Relaxed structures: P63/mmc Hf(10-10) on Pmc21 AlGaN2(010) [wurtzite (10-10)]

1 cell of Hf(10-10) on 1 of AlGaN2(010), with [1-210] along [100]; the film is strained by +1.3% and −1.3% in the plane and +0.3% along its normal. The learned potential PET-MAD placed the film on the substrate, for up to three pairs of terminations. DFT then relaxed up to 6 Å on each side of the interface, with the rest of the substrate held and the rest of the film rigid, and the same atoms of each slab alone.

The strained slab of P63/mmc Hf(10-10) alone (Hf10), relaxed in r2SCAN+rVV10:
10
Lattice="3.1415 0 0 0 5.0877 0 0 0 25.6" pbc="T T F"
Hf 0.013 4.735 6.895
Hf 1.583 2.189 7.805
Hf 1.585 4.734 9.551
Hf 0.013 2.189 10.517
Hf 0.016 4.732 12.331
Hf 1.587 2.188 13.278
Hf 1.581 4.733 15.086
Hf 0.008 2.193 16.054
Hf 0.003 4.733 17.819
Hf 1.572 2.193 18.718
